Relaxed structures: amorphous Si43C32N25 at 2.767 g/cm³

A learned potential made each cell by melting and quenching, and DFT then relaxed it at 0 K.

A cell of the glass, at a fixed density (C31N24Si42), relaxed in r2SCAN+rVV10:
97
Lattice="10.4253 0 0 0 10.4253 0 0 0 10.4253" pbc="T T T"
Si 5.439 2.957 0.008
C 8.275 6.26 0.136
Si 3.694 5.255 0.198
C 6.529 10.41 0.232
N 7.103 2.579 0.351
C 5.074 0.213 0.787
C 4.338 1.65 0.897
Si 10.046 0.626 1.023
Si 2.354 1.706 0.955
Si 1.167 6.235 1.04
Si 7.529 9.152 1.042
N 4.93 4.278 1.131
N 1.374 0.234 1.219
Si 2.028 8.989 1.157
N 2.891 6.095 1.463
N 9.127 9.677 1.609
N 9.691 2.273 1.655
N 0.038 5.089 1.748
N 0.82 7.838 1.669
Si 7.971 2.698 1.84
Si 8.804 5.656 1.772
N 3.527 8.686 2.184
N 7.658 4.41 2.306
Si 4.076 3.046 2.351
Si 0.318 3.483 2.388
Si 4.861 9.752 2.393
C 2.139 2.816 2.502
Si 5.97 4.855 2.523
Si 9.843 8.364 2.489
N 8.647 7.123 2.671
N 6.605 9.141 2.738
N 5.707 6.528 2.778
Si 3.712 7.01 2.766
N 7.598 1.805 3.368
Si 7.088 7.471 3.376
N 5.091 3.775 3.627
N 4.987 0.436 3.72
Si 6.737 0.358 3.842
N 9.9 3.56 3.924
C 10.228 9.042 4.172
Si 2.247 2.474 4.38
C 3.098 6.844 4.394
C 0.597 10.037 4.376
Si 8.44 2.835 4.569
C 1.4 0.511 4.987
Si 3.992 1.073 5.014
Si 0.257 4.399 5.182
C 7.632 7.383 5.185
C 1.958 4.062 5.3
Si 5.459 3.7 5.403
N 7.096 10.182 5.363
Si 3.1 8.194 5.607
C 7.33 3.931 5.665
Si 3.037 5.562 5.726
C 2.662 10.26 5.694
Si 9.429 8.403 5.803
N 9.166 2.102 5.937
Si 6.486 8.586 5.896
N 9.75 5.54 5.981
N 4.963 2.113 6.053
Si 7.909 5.705 6.107
N 4.768 8.497 6.095
Si 10.424 1.004 6.284
N 4.64 4.935 6.356
Si 0.311 6.751 6.913
C 2.236 6.971 6.892
C 9.5 9.926 6.904
Si 7.73 0.016 7.001
Si 8.184 2.92 7.202
Si 2.478 0.216 7.616
C 6.874 8.993 7.638
C 0.991 1.379 7.75
Si 5.053 9.059 7.699
Si 5.315 1.8 7.754
C 7.151 1.514 7.92
C 7.175 5.889 7.889
Si 5.305 5.078 7.998
C 4.272 0.244 8.271
C 9.221 3.666 8.489
Si 0.016 10.261 8.525
N 5.178 3.362 8.739
C 10.394 6.274 8.685
Si 2.553 7.029 8.753
Si 6.863 7.575 8.766
C 1.629 9.44 8.795
Si 0.08 2.477 9.007
Si 8.726 5.346 8.95
C 4.301 6.332 9.175
C 5.035 7.778 9.178
C 1.033 6.287 9.583
C 9.491 0.9 9.735
Si 7.592 1.191 9.733
C 2.476 8.771 9.769
Si 4.289 9.496 9.871
C 2.393 4.066 10.045
C 1.645 2.981 10.071
C 7.735 7.513 10.411

A cell of the glass, at a fixed density (C33N26Si44), relaxed in r2SCAN+rVV10:
103
Lattice="10.6207 0 0 0 10.6207 0 0 0 10.6207" pbc="T T T"
N 1.864 6.295 0.124
Si 1.894 3.052 0.156
C 6.894 5.502 0.246
N 1.838 1.326 0.447
Si 8.826 5.829 0.403
Si 8.83 9.61 0.405
Si 3.458 10.114 0.514
N 9.785 0.462 0.709
Si 6.358 1.527 0.699
N 7.769 2.513 0.662
N 3.237 3.968 0.808
C 9.949 4.311 0.984
C 1.611 9.236 1.19
Si 0.757 0.284 1.336
Si 2.923 5.561 1.36
Si 4.901 7.81 1.4
C 6.924 5.127 1.539
C 9.312 7.115 1.669
C 8.792 8.428 1.694
Si 8.592 3.346 1.87
N 4.339 6.327 1.983
C 10.426 6.754 2.419
C 5.702 8.92 2.42
Si 4.833 10.501 2.402
C 5.994 1.441 2.532
Si 0.335 5.026 2.5
C 7.559 4.676 2.631
Si 0.874 8.245 2.781
N 0.758 0.761 3.03
N 2.098 5.488 2.967
N 8.951 2.187 3.101
Si 8.596 9.257 3.312
Si 7.768 0.899 3.359
N 0.782 3.564 3.44
Si 10.54 2.117 3.682
N 4.386 4.129 3.732
Si 4.787 5.917 3.666
Si 5.207 2.604 3.796
Si 2.451 4.042 4.012
Si 6.466 8.401 3.965
N 6.309 6.644 4.074
Si 2.193 7.007 4.223
C 10.304 9.027 4.175
Si 7.608 5.568 4.355
Si 0.654 10.511 4.538
Si 4.097 10.513 4.588
N 3.813 6.918 4.744
N 7.641 0.88 5.093
C 9.249 6.068 5.071
C 4.953 1.496 5.217
C 2.376 0.125 5.326
C 5.458 9.294 5.33
N 10.38 1.358 5.382
Si 10.174 7.644 5.445
C 9.658 4.857 5.707
N 1.244 7.087 5.654
C 2.398 4.234 5.781
C 7.31 4.336 5.778
Si 6.253 0.283 5.947
C 8.668 3.761 5.858
Si 8.63 1.921 6.048
Si 4.512 7.862 6.143
C 2.438 1.225 6.154
Si 3.995 2.206 6.624
C 3.551 4.009 6.598
N 6.317 4.042 6.576
Si 0.759 4.64 6.636
Si 0.833 1.678 6.782
N 5.26 6.628 7.147
C 10.114 8.227 7.222
Si 4.996 4.902 7.272
N 0.415 3.173 7.427
Si 1.131 7.311 7.395
C 7.944 1.38 7.739
C 6.645 0.469 7.797
N 1.129 5.7 7.979
Si 3.552 9.072 8.141
C 0.635 0.813 8.424
Si 0.242 9.571 8.466
Si 5.035 1.262 8.586
C 1.846 8.481 8.641
Si 5.991 7.107 8.665
Si 9.098 7.756 8.688
N 7.413 8.075 8.661
C 8.71 1.836 8.763
Si 10.355 2.568 8.852
C 3.645 0.094 9.092
N 5.092 4.699 9.117
Si 6.599 9.614 9.106
Si 2.23 1.165 9.282
N 2.732 2.839 9.254
C 4.942 8.487 9.296
N 9.623 6.284 9.548
Si 0.615 5.532 9.614
N 9.668 9.092 9.614
C 6.088 5.566 9.667
Si 4.19 3.473 9.986
N 5.254 2.125 10.139
Si 8.553 1.271 10.448
C 0.231 3.799 10.377
Si 2.177 7.999 10.434
C 4.046 8.397 10.563
C 7.24 10.577 10.572

A cell of the glass, at a fixed density (C31N24Si42), relaxed in r2SCAN+rVV10:
97
Lattice="10.4253 0 0 0 10.4253 0 0 0 10.4253" pbc="T T T"
N 2.557 1.849 0.138
Si 8.767 2.056 0.179
Si 0.061 4.797 0.28
C 10.346 2.911 0.527
C 0.265 9.487 0.462
N 7.428 3.176 0.61
N 3.625 9.362 0.71
Si 6.016 2.071 0.78
Si 5.927 7.406 0.782
C 6.76 5.765 1.047
C 7.448 8.406 1.033
Si 8.33 6.83 1.073
N 8.644 0.853 1.408
Si 1.654 7.152 1.405
N 0.651 5.778 1.617
C 0.656 9.004 1.687
Si 7.499 10.003 1.704
Si 3.136 2.241 1.757
C 4.79 3.044 1.79
N 6.14 0.709 1.923
Si 4.073 8.269 2.021
Si 0.359 2.184 2.205
Si 7.146 4.419 2.212
Si 1.616 0.15 2.578
N 3.266 0.769 2.675
C 5.387 3.827 2.746
N 2.696 7.437 2.712
C 1.738 3.255 2.851
Si 9.807 5.861 2.866
Si 8.883 1.203 3.136
Si 4.945 0.405 3.165
C 8.691 4.467 3.176
C 5.031 9.027 3.345
Si 10.073 8.984 3.333
N 8.448 9.822 3.414
C 2.688 3.72 3.511
N 0.787 10.095 4.035
C 5.797 8.286 4.198
N 7.933 1.966 4.327
Si 4.293 4.347 4.28
Si 2.349 7.121 4.405
C 9.849 7.457 4.409
C 0.469 6.389 4.539
N 5.21 1.143 4.714
Si 7.439 8.867 4.685
Si 8.527 3.563 4.755
C 3.731 5.987 4.996
C 8.608 7.51 5.124
Si 6.832 1.219 5.427
N 10.045 3.393 5.603
Si 4.997 7.281 5.57
C 2.653 8.73 5.557
Si 1.473 10.23 5.627
N 7.326 4.487 5.666
N 2.138 1.473 5.753
Si 3.958 1.655 5.96
C 4.453 3.524 6.031
Si 0.166 5.063 5.966
Si 7.847 6.089 6.199
C 3.877 8.71 6.167
C 7.445 10.021 6.165
Si 1.055 2.723 6.455
N 1.666 4.346 6.485
Si 3.283 4.937 6.547
C 6.272 6.912 6.842
Si 8.982 9.053 6.781
N 6.796 2.105 6.887
Si 6.244 3.744 6.886
N 9.371 5.692 7.038
C 0.187 9.899 6.978
N 6.517 9.942 7.41
Si 4.254 10.187 7.464
C 3.539 5.878 8
Si 6.691 8.251 8.119
Si 7.058 1.08 8.239
N 0.835 2.104 8.16
C 8.504 8.159 8.237
Si 5.28 6.085 8.316
Si 1.119 8.841 8.31
Si 10.197 0.734 8.386
N 0.811 7.142 8.444
C 6.263 4.55 8.538
Si 9.536 6.669 8.463
C 2.799 9.492 8.606
N 8.642 1.322 8.973
Si 2.127 6.035 9.025
C 4.746 0.635 9.129
C 5.419 7.641 9.406
C 5.828 1.319 9.543
N 1.399 4.565 9.607
Si 1.324 2.831 9.683
Si 3.677 8.238 9.745
C 0.255 9.929 9.71
Si 3.214 0.246 10.029
Si 7.294 4.759 9.967
C 9.033 5.707 10.018
N 2.595 7.016 10.403

A cell of the glass, at a fixed density (C33N26Si44), relaxed in r2SCAN+rVV10:
103
Lattice="10.6207 0 0 0 10.6207 0 0 0 10.6207" pbc="T T T"
Si 7.486 10.058 0.12
Si 7.859 5.237 0.24
N 7.459 3.514 0.306
C 10.518 7.516 0.338
N 6.478 6.278 0.408
N 3.92 6.977 0.675
Si 3.61 8.693 0.678
C 5.575 9.304 0.682
Si 0.1 5.709 0.952
Si 5.209 1.008 1.476
C 0.704 10.575 1.472
C 3.146 3.008 1.553
C 9.039 5.399 1.636
Si 5.269 6.317 1.609
Si 10.23 8.841 1.698
C 8.62 9.918 1.711
N 1.659 5.79 1.801
Si 9.726 0.793 1.917
Si 7.576 2.847 1.928
N 6.791 1.309 2.139
C 3.73 1.92 2.167
C 5.526 9.838 2.173
N 4.711 4.901 2.346
Si 2.904 4.634 2.381
C 2.999 8.653 2.466
N 9.172 2.283 2.599
Si 1.809 7.165 2.937
Si 7.181 10.336 2.856
Si 1.695 9.92 2.979
C 5.908 7.275 3.082
Si 6.108 4.179 3.201
Si 8.232 5.443 3.235
Si 4.653 8.675 3.308
C 0.483 8.476 3.382
C 7.069 6.991 3.78
Si 3.301 1.746 3.96
C 2.519 4.711 4.133
N 2.029 0.534 4.182
Si 9.216 2.773 4.341
N 9.427 4.557 4.39
C 2.043 6.086 4.518
C 2.641 3.425 4.612
C 7.42 9.944 4.744
N 10.024 1.327 5.044
Si 5.916 2.791 4.995
C 4.752 1.349 5.158
Si 7.769 7.963 5.205
Si 0.332 8.137 5.236
C 4.596 8.892 5.164
C 7.683 2.303 5.416
N 9.398 7.279 5.523
Si 5.646 10.388 5.535
Si 0.96 0.708 5.55
Si 8.495 0.606 5.666
C 1.629 6.728 5.673
Si 9.514 5.489 5.893
C 4.291 7.921 5.991
N 0.605 9.685 6.137
Si 2.811 3.074 6.34
C 4.641 2.528 6.361
N 8.032 4.883 6.583
N 1.668 1.818 6.777
N 7.076 7.619 6.954
Si 7.872 3.167 7.059
N 0.027 5.215 7.221
N 2.859 4.502 7.287
Si 1.67 5.793 7.342
Si 5.225 7.283 7.354
C 5.864 10.067 7.404
C 8.73 10.433 7.353
N 5.57 5.566 7.487
Si 7.287 5.891 7.691
Si 10.446 9.755 7.692
C 5.069 2.627 7.818
Si 7.448 9.2 7.853
Si 4.432 4.383 8.066
N 6.532 2.748 8.158
C 9.247 2.809 8.156
C 5.095 10.466 8.338
Si 1.237 1.963 8.499
N 10.49 8.234 8.479
Si 9.763 4.496 8.614
Si 9.171 1.11 8.744
N 2.16 6.661 8.868
C 0.276 0.429 8.995
N 4.901 7.501 9.033
Si 4.403 1.31 9.099
C 8.47 5.82 9.152
Si 9.237 7.53 9.547
C 2.717 1.495 9.619
Si 1.19 7.913 9.606
C 7.705 8.621 9.577
N 3.983 4.62 9.729
Si 3.691 6.349 9.718
Si 6.901 2.311 9.837
C 1.192 3.569 9.778
N 7.974 0.938 9.997
C 0.277 4.51 10.077
Si 6.15 7.798 10.243
N 2.312 9.153 10.182
Si 1.55 0.129 10.342
Si 2.923 3.257 10.358
N 5.401 1.662 10.458

A cell of the glass, at a fixed density (C31N24Si42), relaxed in r2SCAN+rVV10:
97
Lattice="10.4253 0 0 0 10.4253 0 0 0 10.4253" pbc="T T T"
Si 8.042 2.623 0.018
Si 9.714 8.978 0.141
C 4.648 2.288 0.373
Si 2.314 0.613 0.466
Si 5.225 4.038 0.613
C 8.146 5.194 0.553
N 4.088 7.188 0.644
C 3.349 2.125 0.702
Si 7.888 7.099 0.799
Si 7.556 10.365 0.829
Si 2.511 8.049 0.868
C 0.687 4.485 0.989
N 9.568 7.523 1.117
N 0.968 1.469 1.212
N 2.973 9.672 1.336
N 9.258 10.317 1.278
Si 1.778 3.035 1.37
C 8.554 2.589 1.868
Si 9.931 1.262 2.119
Si 5.122 6.817 2.073
Si 8.758 4.469 2.238
N 6.84 7.216 2.231
C 6.612 0.946 2.257
C 4.964 4.887 2.306
C 0.087 5.057 2.297
N 1.766 7.359 2.314
C 7.152 2.248 2.445
Si 0.085 6.915 2.399
Si 3.925 10.029 2.733
C 5.437 0.522 2.925
C 2.037 3.221 3.209
Si 6.35 3.854 3.336
N 4.339 7.892 3.422
Si 3.498 4.309 3.458
Si 7.836 7.002 3.722
Si 0.69 4.275 3.807
Si 2.65 7.32 3.8
N 10.399 1.371 3.905
C 7.802 5.01 3.87
N 9.627 7.428 3.866
C 3.072 0.451 4.209
Si 1.705 1.713 4.251
Si 4.739 1.341 4.393
C 4.662 3.249 4.422
C 2.849 5.677 4.651
N 7.078 8.278 4.76
N 1.834 8.448 4.82
Si 5.329 8.074 4.962
Si 0.127 8.194 5.219
Si 9.344 1.282 5.396
C 0.052 4.378 5.436
Si 8.587 4.2 5.521
C 7.943 2.464 5.577
C 5.158 3.846 5.582
Si 2.796 9.658 5.618
N 5.459 6.616 5.843
C 9.574 9.733 5.848
N 5.399 1.17 5.962
Si 4.206 5.459 5.979
N 4.445 9.127 6.018
Si 1.372 5.469 6.08
Si 7.928 8.979 6.102
Si 6.313 2.569 6.418
Si 1.664 1.848 6.706
C 0.399 7.019 6.692
Si 5.349 10.271 7.012
C 7.901 5.112 7.072
Si 6.658 6.517 7.145
C 1.944 10.371 7.12
C 10.255 1.682 7.18
N 6.976 9.82 7.308
C 2.872 5.293 7.396
N 8.083 7.684 7.379
Si 9.28 6.314 7.486
Si 0.06 10.202 7.461
N 2.731 2.378 8.015
C 9.797 2.461 8.205
C 5.682 3.009 8.162
Si 3.843 3.697 8.371
C 2.763 6.281 8.415
N 4.658 0.291 8.557
Si 2.928 0.648 8.578
Si 6.686 4.569 8.607
C 5.827 6.204 8.644
Si 7.911 9.032 8.596
Si 1.1 7.119 8.679
N 9.626 9.507 8.817
N 10.161 6.037 8.945
C 9.445 3.116 9.244
Si 5.625 1.534 9.395
Si 4.278 6.28 9.541
N 4.027 4.591 9.886
N 7.233 1.148 9.964
N 1.314 8.223 10.033
Si 9.885 4.812 10.117
C 7.593 8.716 10.326
C 7.071 4.215 10.399

A cell of the glass, at a fixed density (C33N26Si44), relaxed in r2SCAN+rVV10:
103
Lattice="10.6207 0 0 0 10.6207 0 0 0 10.6207" pbc="T T T"
C 6.445 0.233 0.132
Si 1.774 2.205 0.283
Si 7.122 2.884 0.422
C 8.985 7.091 0.39
N 3.345 8.979 0.367
Si 3.958 10.599 0.442
C 5.797 7.11 0.609
C 2.655 3.815 0.656
C 7.022 1.073 0.981
Si 4.449 3.75 1.005
Si 3.988 7.452 0.966
N 0.814 8.88 1.195
Si 10.555 10.411 1.201
C 0.342 4.934 1.456
C 1.722 4.509 1.637
N 8.662 7.187 1.605
C 0.747 1.45 1.706
C 9.947 2.096 1.663
N 7.677 3.827 1.854
Si 6.979 7.287 2.079
Si 9.327 3.605 2.39
C 7.227 0.898 2.453
C 4.912 3.983 2.646
Si 4.465 0.667 2.703
N 3.874 7.479 2.695
N 9.912 9.951 2.78
N 6.53 8.733 2.931
C 2.174 4.732 3.035
Si 0.719 8.88 2.966
N 3.179 1.794 3.191
Si 6.572 4.38 3.156
C 6.179 1.209 3.284
Si 0.41 5.434 3.284
N 6.836 6.098 3.326
Si 1.583 1.11 3.354
Si 4.819 8.881 3.387
Si 8.553 0.105 3.53
Si 2.791 6.453 3.611
Si 3.465 3.473 3.658
N 1.895 10.005 3.716
C 0.975 7.206 3.759
C 7.474 9.255 3.97
C 9.761 4.294 4.145
N 0.996 1.887 4.836
N 6.739 3.659 4.79
Si 7.222 6.816 4.878
Si 6.762 1.884 4.979
N 4.362 8.652 5.03
C 7.567 8.565 5.129
Si 2.945 9.719 5.126
C 8.679 1.225 5.186
Si 10.029 2.657 5.222
N 3.351 3.391 5.433
Si 9.051 5.523 5.508
C 2.997 6.251 5.519
Si 1.329 7.223 5.595
N 3.61 0.598 5.675
Si 2.484 1.923 5.812
N 5.969 6.247 6.012
Si 4.477 7.227 6.049
Si 6.867 4.698 6.203
N 1.85 8.809 6.177
C 8.964 0.329 6.447
Si 5.255 0.922 6.521
Si 2.913 4.678 6.533
C 10.579 6.296 6.535
Si 7.796 9.463 6.774
C 9.992 3.317 7.029
C 6.137 10.077 7.138
Si 0.647 4.658 7.346
C 9.897 0.464 7.476
N 1.987 1.858 7.471
N 6.769 3.891 7.725
N 4.085 7.809 7.766
Si 2.397 8.821 7.795
N 4.69 1.929 7.938
Si 0.315 1.977 7.905
Si 10.045 7.188 8.069
C 8.643 8.473 8.246
N 3.398 10.125 8.218
Si 8.469 3.914 8.304
C 3.896 4.789 8.314
Si 5.031 9.515 8.372
Si 3.211 1.187 8.491
Si 5.261 3.457 8.559
Si 9.942 9.794 8.826
C 0.867 8.454 8.874
C 8.944 5.642 8.952
Si 4.326 6.542 8.973
C 0.801 4.409 9.252
Si 7.883 7.113 9.411
C 0.523 2.792 9.611
Si 2.53 4.859 9.738
N 8.304 2.88 9.767
C 6.031 6.907 9.89
C 5.516 10.234 10.071
N 2.944 1.15 10.205
N 9.893 0.196 10.267
C 2.905 6.606 10.307
Si 9.65 2.011 10.448
N 5.578 3.444 10.351
Si 10.263 5.534 10.366
Si 1.799 8.244 10.531
